Relaxed structures from a DFT study of interstitial H in amorphous InGaZnO4

They can include metastable forms and reference structures, such as a clean host or a free molecule. Learned potentials proposed many of the starting structures, and made any amorphous part.

A periodic cell (Ga24HIn24O96Zn24, charge -1), relaxed in r2SCAN:
169
Lattice="12.8387 0 0 0 12.8387 0 0 0 12.8387" pbc="T T T"
O 12.61 9.376 0.087
O 2.436 6.069 0.179
In 12.659 12.604 0.158
In 6.518 12.224 0.329
O 6.657 3.727 0.419
O 9.855 9.736 0.371
O 9.796 6.555 0.457
O 7.066 10.005 0.516
Zn 3.056 10.566 0.503
Zn 11.357 2.791 0.61
In 8.473 8.211 0.635
In 0.803 7.693 0.683
Zn 9.361 11.566 0.808
In 1.607 2.371 0.857
Ga 5.191 2.745 0.877
O 2.748 8.563 1.008
O 5.406 0.971 1.149
O 4.981 6.156 1.111
O 1.519 11.66 1.323
O 4.753 11.174 1.415
Zn 8.36 3.593 1.517
O 11.172 11.923 1.5
O 12.593 1.52 1.585
Ga 3.412 5.223 1.621
Zn 11.502 9.952 1.591
O 7.951 12.308 1.915
Zn 10.889 6.015 1.992
O 1.896 4.04 2.119
O 10.519 4.019 2.075
O 12.735 6.755 2.331
Zn 4.233 12.788 2.322
O 2.609 1.21 2.422
O 4.542 3.649 2.437
In 6.187 9.894 2.443
O 7.571 8.153 2.539
Zn 6.076 6.697 2.706
O 7.571 5.136 2.834
O 7.531 2.326 2.895
Ga 3.079 8.154 2.855
Zn 11.677 0.338 2.95
Ga 1.702 12.427 2.975
O 2.819 6.318 3.071
Ga 8.307 0.708 3.222
O 4.863 8.415 3.177
O 11.034 9.229 3.251
O 1.72 9.143 3.539
O 10.144 1.36 3.592
In 0.771 5.268 3.595
O 10.06 6.615 3.617
Zn 9.255 8.376 3.616
In 2.951 2.832 3.672
Ga 10.675 3.16 3.691
In 6.221 3.742 3.731
Zn 12.728 8.262 3.879
O 3.248 11.975 3.997
O 0.3 12.639 4.078
Ga 8.752 5.562 4.201
O 12.37 3.604 4.274
O 5.344 5.684 4.339
O 6.129 10.552 4.387
O 9.378 3.891 4.824
O 8.316 12.58 4.771
O 4.423 2.046 4.903
O 2.3 4.377 4.864
Zn 2.379 10.266 4.918
Ga 3.556 5.778 4.971
O 0.058 6.663 5.015
Zn 5.115 8.964 5.136
H 12.666 9.535 5.098
O 8.97 9.376 5.223
Zn 4.25 0.091 5.429
In 10.918 9.959 5.43
O 3.369 7.51 5.474
Ga 7.146 11.43 5.628
Zn 9.82 0.64 5.705
O 6.655 3.768 5.79
O 8.178 6.231 5.815
O 10.96 11.985 5.806
In 0.053 12.421 6.232
In 12.637 3.166 6.294
Ga 8.377 3.323 6.272
O 3.833 9.996 6.305
O 5.989 12.807 6.288
In 6.156 6.047 6.412
O 10.871 2.179 6.543
O 6.139 8.114 6.515
O 1.34 10.803 6.487
O 0.877 1.453 6.604
In 4.759 3.067 6.689
O 4.201 5.09 6.729
Zn 8.008 8.694 6.718
Ga 12.771 6.519 6.788
O 8.455 1.573 6.955
O 3.206 0.026 7.124
O 0.674 4.79 7.18
O 11.499 9.105 7.295
O 7.401 10.57 7.267
Zn 9.343 6.044 7.371
In 3.121 8.174 7.376
Ga 6.866 0.857 7.626
Ga 3.085 11.106 7.617
O 11.243 6.003 7.746
O 0.994 7.745 7.685
Ga 2.147 1.266 7.914
O 3.103 2.801 7.93
O 8.774 4.19 7.862
Ga 0.289 9.807 7.987
O 6.038 2.424 8.171
Zn 5.912 9.807 8.233
O 8.849 7.717 8.261
O 12.547 11.604 8.296
In 2.345 4.647 8.39
In 10.019 2.285 8.46
O 6.247 5.892 8.614
O 2.176 9.796 8.681
O 2.994 6.51 8.866
O 4.648 8.472 8.903
Zn 10.497 8.739 8.881
O 4.477 11.149 8.934
O 11.948 3.154 9.106
O 7.086 0.057 9.236
Ga 11.779 5.002 9.204
In 6.997 3.921 9.344
Ga 4.776 6.697 9.403
O 10.219 0.46 9.488
O 1.381 0.788 9.512
Ga 1.103 7.572 9.623
Ga 11.345 11.86 9.61
O 0.557 5.771 9.747
O 12.656 8.964 9.775
O 10.014 10.522 9.81
Zn 5.287 12.601 9.936
O 8.684 2.702 10.09
In 8.021 7.389 10.149
O 7.14 9.394 10.062
In 8.091 11.316 10.074
Zn 3.59 9.833 10.193
O 2.2 3.655 10.376
O 3.99 1.022 10.645
O 10.643 5.172 10.637
In 0.193 2.171 10.674
O 5.338 3.863 10.662
O 7.761 5.351 10.836
O 10.053 7.983 10.803
Ga 2.434 0.052 10.9
Ga 3.844 2.882 10.932
O 4.573 6.487 11.195
O 1.987 8.103 11.179
Zn 0.782 9.981 11.25
O 6.051 11.43 11.331
O 12.148 11.425 11.266
In 9.478 1.242 11.398
Zn 9.183 4.162 11.408
O 2.445 11.125 11.396
Zn 10.909 9.717 11.556
In 1.202 5.104 11.668
Ga 6.207 9.477 11.742
Ga 10.832 6.62 11.767
O 11.508 1.296 11.857
O 4.408 9.206 11.896
O 8.532 12.361 11.987
O 1.42 0.957 12.132
O 7.027 7.627 12.064
In 6.074 5.447 12.203
O 12.55 6.46 12.287
Ga 3.507 7.583 12.27
O 0.202 3.471 12.412
O 9.43 2.87 12.82
O 3.579 3.064 12.798

A periodic cell (Ga24HIn24O96Zn24, charge -1), relaxed in HSE06:
169
Lattice="12.8387 0 0 0 12.8387 0 0 0 12.8387" pbc="T T T"
O 2.45 6.069 0.148
O 12.619 9.356 0.096
In 12.662 12.616 0.167
O 6.653 3.725 0.414
O 9.846 9.758 0.376
In 6.518 12.223 0.356
O 9.828 6.601 0.462
O 7.057 10.019 0.535
Zn 3.045 10.57 0.509
Zn 11.365 2.8 0.609
In 8.484 8.23 0.645
In 0.804 7.679 0.696
Zn 9.369 11.595 0.809
In 1.611 2.373 0.857
Ga 5.199 2.737 0.882
O 2.737 8.552 0.992
O 4.994 6.127 1.096
O 5.409 0.965 1.154
O 1.512 11.677 1.333
O 4.748 11.172 1.422
Zn 8.362 3.584 1.502
O 11.185 11.93 1.499
O 12.604 1.527 1.583
Ga 3.415 5.228 1.605
Zn 11.502 9.961 1.59
O 7.963 12.334 1.912
Zn 10.884 6.005 2.001
O 1.917 4.041 2.102
O 10.526 4.006 2.08
O 12.75 6.715 2.318
Zn 4.225 12.786 2.325
O 2.606 1.223 2.424
O 4.565 3.634 2.445
In 6.174 9.883 2.443
O 7.584 8.162 2.533
Zn 6.085 6.697 2.69
O 7.595 5.139 2.833
Ga 3.078 8.15 2.841
O 7.537 2.33 2.886
Zn 11.683 0.345 2.95
Ga 1.696 12.45 2.98
O 2.829 6.318 3.05
Ga 8.31 0.718 3.23
O 4.859 8.413 3.161
O 11.057 9.21 3.244
O 1.722 9.125 3.539
O 10.146 1.358 3.601
In 0.783 5.258 3.592
O 10.064 6.597 3.627
Zn 9.275 8.363 3.623
In 2.973 2.842 3.658
Ga 10.675 3.156 3.695
In 6.248 3.762 3.709
Zn 12.732 8.247 3.889
O 3.23 11.981 3.997
O 0.301 12.657 4.087
Ga 8.763 5.547 4.211
O 12.37 3.603 4.275
O 5.358 5.684 4.316
O 6.131 10.54 4.375
O 9.378 3.873 4.825
O 2.308 4.384 4.829
O 8.293 12.591 4.777
O 4.365 2.03 4.934
Zn 2.357 10.265 4.92
Ga 3.573 5.776 4.952
O 0.066 6.64 5.016
Zn 5.108 8.955 5.138
H 12.673 9.56 5.11
O 9.018 9.329 5.244
In 10.934 9.954 5.441
Zn 4.207 0.1 5.456
O 3.372 7.498 5.472
Ga 7.104 11.45 5.621
Zn 9.815 0.627 5.717
O 6.651 3.73 5.758
O 8.177 6.181 5.827
O 10.965 11.977 5.807
In 0.048 12.419 6.236
In 12.634 3.143 6.277
Ga 8.368 3.321 6.273
O 3.81 9.98 6.303
O 5.97 12.822 6.293
In 6.154 6.03 6.394
O 6.147 8.079 6.482
O 1.321 10.809 6.492
O 0.858 1.44 6.629
O 10.872 2.182 6.561
In 4.758 3.066 6.682
O 4.22 5.072 6.678
Zn 7.992 8.697 6.714
Ga 12.785 6.481 6.786
O 8.456 1.572 6.962
O 3.182 0.008 7.155
O 0.67 4.749 7.181
O 7.362 10.557 7.231
O 11.503 9.136 7.316
Zn 9.339 6.042 7.391
In 3.11 8.15 7.369
Ga 6.865 0.861 7.626
Ga 3.079 11.084 7.621
O 11.251 5.987 7.741
O 0.993 7.711 7.687
Ga 2.14 1.268 7.925
O 3.097 2.8 7.918
O 8.771 4.178 7.862
Ga 0.282 9.831 7.999
O 6.043 2.434 8.155
O 8.838 7.716 8.285
Zn 5.9 9.821 8.254
O 12.542 11.621 8.314
In 2.328 4.626 8.401
In 10.014 2.296 8.461
O 6.219 5.84 8.577
O 2.163 9.777 8.661
O 3.017 6.468 8.829
O 4.643 8.45 8.874
Zn 10.476 8.773 8.879
O 4.457 11.13 8.951
O 7.068 0.029 9.218
O 11.922 3.164 9.155
Ga 11.777 5.008 9.213
In 6.987 3.924 9.336
Ga 4.783 6.678 9.376
O 10.239 0.494 9.507
O 1.376 0.816 9.53
Ga 1.081 7.578 9.612
Ga 11.337 11.875 9.623
O 0.562 5.769 9.744
O 12.658 8.974 9.779
O 9.993 10.556 9.822
Zn 5.277 12.582 9.949
O 8.675 2.711 10.085
O 7.142 9.416 10.077
In 8.079 11.34 10.125
In 8.047 7.424 10.184
Zn 3.561 9.798 10.191
O 2.218 3.666 10.381
O 3.979 1.017 10.646
O 10.639 5.217 10.636
In 0.176 2.167 10.688
O 5.347 3.848 10.67
O 7.741 5.379 10.82
O 10.065 8.009 10.813
Ga 2.422 0.058 10.908
Ga 3.848 2.875 10.941
O 2.024 8.116 11.123
O 4.606 6.505 11.176
Zn 0.772 9.981 11.26
O 12.137 11.433 11.282
In 9.485 1.273 11.399
Zn 9.178 4.188 11.374
O 2.432 11.132 11.396
O 6.073 11.446 11.356
Zn 10.901 9.741 11.565
In 1.209 5.102 11.658
Ga 10.854 6.649 11.773
Ga 6.21 9.485 11.757
O 11.508 1.3 11.874
O 4.417 9.203 11.893
O 8.54 12.403 11.993
O 1.414 0.962 12.141
O 7.056 7.656 12.074
In 6.064 5.426 12.185
Ga 3.507 7.583 12.239
O 12.58 6.482 12.255
O 0.219 3.475 12.403
O 9.444 2.903 12.795
O 3.59 3.049 12.803

A periodic cell (Ga24HIn24O96Zn24, charge -1), relaxed in r2SCAN:
169
Lattice="12.8387 0 0 0 12.8387 0 0 0 12.8387" pbc="T T T"
O 2.464 6.119 0.123
O 12.63 9.484 0.107
In 12.666 12.6 0.176
O 6.676 3.727 0.432
In 6.569 12.211 0.381
O 9.884 6.515 0.483
Zn 3.099 10.59 0.505
In 0.842 7.786 0.639
O 9.945 9.685 0.578
O 7.135 9.998 0.559
Zn 11.326 2.816 0.654
In 8.539 8.153 0.731
In 1.606 2.394 0.841
Ga 5.203 2.746 0.892
Zn 9.402 11.538 0.892
O 2.795 8.608 0.981
O 5.423 0.965 1.123
O 4.996 6.177 1.094
O 1.541 11.68 1.319
O 4.801 11.175 1.444
Zn 8.335 3.511 1.494
O 12.587 1.552 1.59
Ga 3.424 5.265 1.596
O 11.216 11.919 1.57
Zn 11.61 9.965 1.758
H 12.32 4.781 1.913
O 1.982 4.06 2.048
Zn 10.996 5.855 1.975
O 7.967 12.268 1.99
O 10.186 3.856 2.121
O 12.797 7.095 2.329
Zn 4.235 12.802 2.303
O 2.629 1.237 2.406
O 4.582 3.651 2.451
In 6.259 9.908 2.498
O 7.656 8.202 2.631
Zn 6.061 6.72 2.734
Ga 3.102 8.187 2.828
O 7.461 2.298 2.925
O 7.498 5.237 2.869
Zn 11.67 0.407 2.979
O 2.819 6.36 3.035
Ga 1.703 12.473 2.959
O 4.897 8.417 3.166
Ga 8.252 0.696 3.291
In 0.616 5.263 3.41
O 10.093 6.615 3.521
O 1.78 9.212 3.529
O 11.301 9.396 3.587
O 10.082 1.312 3.679
In 2.951 2.882 3.651
In 6.235 3.788 3.748
Zn 9.398 8.384 3.707
Ga 10.553 3.135 3.75
Zn 0.073 8.288 3.892
O 3.223 11.988 3.989
O 0.325 12.735 4.08
Ga 8.739 5.638 4.177
O 12.254 3.583 4.286
O 5.266 5.687 4.37
O 6.077 10.563 4.441
O 9.269 3.948 4.832
O 2.169 4.422 4.769
O 4.34 2.029 4.941
Ga 3.447 5.795 4.932
Zn 2.326 10.341 4.946
O 8.198 12.614 4.871
O 0.096 6.678 4.989
Zn 5.069 8.958 5.146
O 8.971 9.409 5.236
Zn 4.167 0.104 5.428
O 3.379 7.536 5.47
In 10.884 10.085 5.572
Zn 9.755 0.679 5.749
Ga 7.051 11.437 5.71
O 6.613 3.803 5.828
O 8.162 6.33 5.798
O 10.959 12.088 5.847
O 0.672 10.376 6.023
In 0.112 12.395 6.205
In 12.561 3.202 6.281
Ga 8.351 3.348 6.306
O 3.752 10.052 6.274
In 6.099 6.054 6.382
O 5.834 12.756 6.437
O 10.726 2.321 6.531
O 6.101 8.132 6.548
O 0.713 1.471 6.697
In 4.734 3.072 6.694
O 4.074 5.063 6.713
Zn 7.999 8.656 6.696
Ga 12.765 6.496 6.755
O 8.378 1.592 6.987
O 2.83 12.703 6.977
O 0.663 4.779 7.185
O 11.442 9.006 7.243
O 7.41 10.554 7.309
Zn 9.318 6.068 7.372
In 3.079 8.194 7.361
Ga 6.815 0.863 7.682
O 11.231 5.972 7.706
O 0.975 7.736 7.672
Ga 3.337 11.131 7.713
Ga 2.047 1.244 7.92
O 3.068 2.724 7.904
O 8.715 4.24 7.884
Ga 0.27 9.743 7.865
O 5.974 2.422 8.21
O 12.572 11.55 8.24
In 2.374 4.632 8.337
O 8.854 7.73 8.302
Zn 6.004 9.723 8.328
In 9.995 2.293 8.474
O 2.159 9.912 8.503
O 6.168 5.856 8.553
O 2.976 6.52 8.856
O 4.601 8.503 8.902
Zn 10.521 8.748 8.927
O 4.584 11.17 9.031
O 11.917 3.155 9.128
Ga 11.784 5.006 9.185
O 7.128 0.073 9.286
In 6.982 3.939 9.329
Ga 4.758 6.709 9.379
O 10.266 0.457 9.471
O 1.351 0.768 9.541
Ga 1.09 7.548 9.62
Ga 11.39 11.85 9.579
O 0.568 5.754 9.722
O 12.669 8.961 9.716
O 10.045 10.525 9.831
O 8.665 2.688 10.074
O 7.165 9.376 10.101
In 8.123 11.313 10.115
Zn 5.357 12.647 10.057
In 8.093 7.401 10.219
Zn 3.558 9.786 10.219
O 2.243 3.68 10.351
O 3.99 1.032 10.633
O 10.641 5.235 10.612
In 0.16 2.158 10.683
O 5.364 3.875 10.688
O 7.764 5.367 10.813
Ga 2.438 0.064 10.915
Ga 3.863 2.897 10.933
O 10.085 8.043 10.881
O 2.088 8.218 11.067
O 4.64 6.537 11.177
Zn 0.776 10.009 11.197
O 12.17 11.44 11.246
In 9.501 1.222 11.383
Zn 9.204 4.169 11.358
O 2.47 11.13 11.377
O 6.136 11.429 11.374
In 1.223 5.101 11.653
Zn 10.924 9.761 11.679
Ga 10.886 6.64 11.784
Ga 6.267 9.463 11.806
O 11.521 1.261 11.88
O 4.468 9.228 11.916
O 8.614 12.324 12.043
O 1.428 0.962 12.148
O 7.099 7.621 12.133
In 6.098 5.448 12.207
O 12.648 6.592 12.156
Ga 3.556 7.609 12.258
O 0.189 3.483 12.377
O 9.452 2.859 12.734
O 3.606 3.061 12.79

A periodic cell (Ga24HIn24O96Zn24, charge -1), relaxed in HSE06:
169
Lattice="12.8387 0 0 0 12.8387 0 0 0 12.8387" pbc="T T T"
O 2.476 6.122 0.094
O 12.634 9.465 0.112
In 12.668 12.613 0.183
O 6.677 3.724 0.428
In 6.56 12.209 0.408
O 9.907 6.553 0.488
Zn 3.078 10.594 0.514
In 0.842 7.774 0.644
O 9.934 9.704 0.582
O 7.119 10.014 0.575
Zn 11.337 2.83 0.659
In 8.547 8.17 0.731
In 1.613 2.399 0.837
Ga 5.211 2.74 0.894
Zn 9.406 11.563 0.888
O 2.785 8.6 0.965
O 5.425 0.961 1.133
O 5.01 6.14 1.082
O 1.53 11.698 1.331
Zn 8.342 3.502 1.486
O 4.788 11.173 1.451
O 12.598 1.561 1.586
Ga 3.421 5.275 1.577
O 11.225 11.928 1.564
Zn 11.605 9.977 1.761
H 12.335 4.756 1.946
O 2.006 4.059 2.028
Zn 10.991 5.864 1.989
O 7.979 12.303 1.977
O 10.193 3.848 2.129
O 12.813 7.075 2.326
Zn 4.224 12.802 2.305
O 2.621 1.25 2.409
O 4.603 3.629 2.458
In 6.237 9.887 2.491
O 7.66 8.204 2.612
Zn 6.062 6.704 2.724
Ga 3.1 8.181 2.813
O 7.469 2.302 2.924
O 7.509 5.235 2.888
Zn 11.673 0.416 2.974
O 2.831 6.36 3.017
Ga 1.693 12.499 2.967
O 4.893 8.405 3.152
Ga 8.257 0.703 3.295
In 0.618 5.245 3.415
O 10.091 6.6 3.544
O 1.788 9.197 3.533
In 2.972 2.892 3.634
O 11.314 9.389 3.595
O 10.085 1.312 3.685
In 6.249 3.791 3.736
Zn 9.389 8.367 3.708
Ga 10.555 3.133 3.758
Zn 0.08 8.264 3.891
O 3.206 12.004 3.992
O 0.316 12.742 4.088
Ga 8.747 5.615 4.197
O 12.249 3.572 4.308
O 5.267 5.675 4.363
O 6.079 10.548 4.421
O 2.175 4.424 4.735
O 9.273 3.925 4.848
Ga 3.451 5.791 4.919
Zn 2.32 10.346 4.941
O 8.187 12.614 4.865
O 4.301 2.028 4.959
O 0.099 6.651 4.991
Zn 5.067 8.946 5.146
O 8.986 9.372 5.247
Zn 4.141 0.116 5.449
O 3.375 7.522 5.474
In 10.871 10.076 5.566
Ga 7.026 11.442 5.692
Zn 9.752 0.669 5.752
O 6.603 3.779 5.806
O 8.159 6.284 5.816
O 10.95 12.069 5.847
O 0.688 10.408 6.043
In 0.086 12.398 6.21
In 12.565 3.175 6.284
Ga 8.33 3.346 6.314
O 3.746 10.042 6.273
In 6.091 6.032 6.367
O 5.837 12.768 6.424
O 6.101 8.088 6.515
O 10.749 2.293 6.562
O 0.722 1.453 6.7
In 4.73 3.067 6.69
O 4.067 5.041 6.686
Zn 7.974 8.651 6.696
Ga 12.783 6.461 6.755
O 8.382 1.592 6.987
O 2.852 12.703 7.017
O 0.668 4.745 7.19
O 11.442 9.048 7.249
O 7.374 10.536 7.271
Zn 9.319 6.065 7.391
In 3.074 8.183 7.354
Ga 6.819 0.862 7.675
O 11.241 5.956 7.7
O 0.971 7.723 7.664
Ga 3.332 11.111 7.713
Ga 2.049 1.243 7.929
O 3.069 2.721 7.903
O 8.708 4.227 7.887
Ga 0.265 9.766 7.869
O 5.986 2.428 8.189
In 2.387 4.625 8.326
O 8.848 7.728 8.323
O 12.566 11.569 8.256
Zn 6 9.753 8.36
In 9.991 2.298 8.479
O 6.132 5.808 8.521
O 2.155 9.895 8.494
O 2.985 6.505 8.831
O 4.605 8.492 8.875
Zn 10.504 8.782 8.92
O 4.568 11.158 9.043
O 11.896 3.166 9.168
Ga 11.783 5.014 9.195
O 7.113 0.043 9.265
In 6.974 3.941 9.322
Ga 4.76 6.703 9.358
O 10.283 0.485 9.494
O 1.348 0.8 9.556
Ga 1.08 7.558 9.601
Ga 11.383 11.86 9.593
O 0.563 5.767 9.722
O 12.675 8.975 9.71
O 10.027 10.553 9.837
O 8.661 2.694 10.072
O 7.173 9.404 10.115
Zn 5.349 12.634 10.066
In 8.115 7.433 10.246
Zn 3.543 9.772 10.215
In 8.121 11.339 10.162
O 2.278 3.714 10.344
O 3.982 1.031 10.632
O 10.634 5.27 10.61
In 0.14 2.154 10.694
O 5.381 3.856 10.695
O 7.745 5.394 10.799
Ga 2.429 0.074 10.922
Ga 3.868 2.896 10.934
O 10.099 8.061 10.891
O 2.102 8.218 11.031
O 4.663 6.548 11.16
Zn 0.768 10.013 11.199
Zn 9.197 4.192 11.33
O 12.159 11.446 11.263
In 9.51 1.25 11.39
O 2.458 11.14 11.378
O 6.149 11.448 11.398
In 1.234 5.105 11.634
Zn 10.924 9.773 11.691
Ga 10.903 6.659 11.79
Ga 6.268 9.472 11.815
O 11.521 1.266 11.896
O 4.474 9.224 11.904
O 8.619 12.363 12.042
O 7.122 7.652 12.135
O 1.421 0.967 12.155
In 6.086 5.425 12.188
O 12.664 6.588 12.154
Ga 3.549 7.612 12.222
O 0.216 3.488 12.361
O 9.47 2.892 12.716
O 3.619 3.044 12.788

A periodic cell (Ga24HIn24O96Zn24, charge -1), relaxed in r2SCAN:
169
Lattice="12.8387 0 0 0 12.8387 0 0 0 12.8387" pbc="T T T"
O 2.445 6.102 0.207
O 12.672 9.39 0.189
In 12.678 12.564 0.174
In 6.572 12.206 0.278
O 6.653 3.728 0.373
O 9.937 9.702 0.478
O 7.096 9.977 0.482
Zn 3.104 10.562 0.457
Zn 11.349 2.72 0.591
O 9.829 6.586 0.569
In 8.479 8.21 0.612
In 0.81 7.683 0.8
Zn 9.418 11.564 0.781
In 1.631 2.355 0.895
Ga 5.216 2.73 0.872
O 2.768 8.571 0.967
O 5.436 0.947 1.085
O 5.01 6.135 1.103
O 1.553 11.65 1.296
Zn 8.37 3.569 1.435
O 4.806 11.167 1.385
O 12.612 1.484 1.61
Ga 3.438 5.224 1.642
O 11.2 11.9 1.564
Zn 11.57 9.954 1.708
O 7.968 12.25 1.902
O 10.516 3.969 2.04
Zn 10.927 5.934 2.022
O 1.926 4.036 2.171
Zn 4.252 12.774 2.265
O 2.667 1.2 2.409
O 12.76 6.626 2.385
O 4.572 3.616 2.454
In 6.26 9.94 2.455
O 7.669 8.213 2.571
O 7.65 5.169 2.713
Zn 6.119 6.761 2.662
O 7.511 2.322 2.781
Ga 3.15 8.167 2.803
Ga 1.725 12.434 2.936
Zn 11.69 0.35 2.994
O 2.888 6.341 3.078
O 4.921 8.45 3.123
Ga 8.251 0.715 3.163
O 1.74 9.111 3.458
O 11.35 9.272 3.508
In 6.293 3.826 3.639
O 10.106 1.321 3.652
In 2.969 2.825 3.697
Ga 10.663 3.132 3.657
O 10.107 6.61 3.65
Zn 9.327 8.378 3.712
In 0.812 5.217 3.764
Zn 0.062 8.151 3.88
O 3.229 11.906 3.953
O 0.365 12.702 4.075
Ga 8.727 5.556 4.159
O 5.459 5.758 4.278
O 12.315 3.571 4.359
O 6.067 10.559 4.419
O 9.306 3.835 4.749
O 8.094 12.621 4.737
O 2.428 4.409 4.907
Ga 3.674 5.814 4.931
Zn 2.251 10.276 4.883
O 4.246 1.931 5.015
H 10.864 6.112 5.102
O 0.467 6.791 5.14
Zn 5.057 8.988 5.155
O 9.062 9.484 5.212
Zn 4.124 0.033 5.43
O 3.562 7.553 5.481
In 11.038 10.06 5.501
Zn 9.636 0.477 5.644
O 6.614 3.582 5.657
O 8.121 6.242 5.736
Ga 7.004 11.46 5.688
O 11.006 12.103 5.746
O 10.983 5.767 6.014
O 0.585 10.361 5.955
Ga 8.313 3.374 6.249
O 3.663 10.061 6.239
In 0.163 12.431 6.21
In 6.189 6.202 6.449
O 5.842 12.796 6.424
In 12.079 3.248 6.471
O 4.39 5.129 6.649
O 6.204 8.285 6.576
O 0.531 1.563 6.748
In 4.742 3.09 6.668
Zn 8.127 8.809 6.733
Ga 12.54 6.526 6.836
O 8.565 1.584 6.883
O 2.668 12.706 6.918
O 11.463 8.931 7.18
O 0.439 4.782 7.258
Zn 9.492 6.074 7.288
In 2.981 8.137 7.343
O 7.43 10.653 7.317
Ga 6.911 0.897 7.616
Ga 3.234 11.14 7.675
O 8.665 4.291 7.805
O 0.931 7.714 7.76
Ga 1.964 1.323 7.863
O 3.04 2.785 7.879
Ga 0.232 9.717 7.854
O 6.09 2.468 8.122
O 8.847 7.712 8.208
Zn 5.949 9.664 8.227
O 12.539 11.517 8.199
In 10.149 2.34 8.389
In 2.121 4.569 8.443
O 11.291 6.415 8.411
O 2.084 9.92 8.473
O 6.306 6.047 8.688
O 3.027 6.37 8.694
Zn 10.635 8.417 8.914
O 4.501 8.481 8.872
O 4.528 11.177 8.95
O 7.157 0.109 9.236
O 12.007 3.194 9.307
In 7.032 3.961 9.314
O 10.339 0.474 9.405
Ga 11.804 5.022 9.441
Ga 4.702 6.682 9.367
O 1.385 0.76 9.518
Ga 11.377 11.801 9.559
Ga 0.958 7.546 9.671
O 12.569 8.961 9.781
O 10.029 10.484 9.78
O 0.677 5.714 9.861
O 8.773 2.704 10
O 7.099 9.344 9.994
In 8.101 11.262 9.969
Zn 5.361 12.634 9.952
In 7.969 7.327 10.064
Zn 3.506 9.774 10.164
O 2.185 3.581 10.428
O 4.025 1.015 10.644
O 5.339 3.881 10.605
In 0.241 2.137 10.749
O 7.79 5.313 10.847
Ga 2.462 0.044 10.885
Ga 3.865 2.879 10.934
O 10.753 5.059 10.949
O 9.98 7.945 10.887
O 2.061 8.208 11.023
O 4.526 6.486 11.17
In 9.523 1.193 11.295
Zn 0.749 9.958 11.286
O 6.117 11.405 11.282
O 12.138 11.388 11.263
Zn 9.176 4.094 11.424
O 2.448 11.109 11.353
Zn 10.839 9.723 11.548
Ga 6.219 9.45 11.711
In 1.215 5.065 11.775
O 11.53 1.24 11.891
Ga 10.833 6.634 11.873
O 4.42 9.221 11.882
O 8.595 12.311 11.946
O 7.03 7.608 12.033
O 1.462 0.929 12.158
In 6.057 5.451 12.166
O 12.616 6.585 12.243
Ga 3.488 7.609 12.229
O 0.219 3.447 12.507
O 9.416 2.755 12.797
O 3.603 3.079 12.805
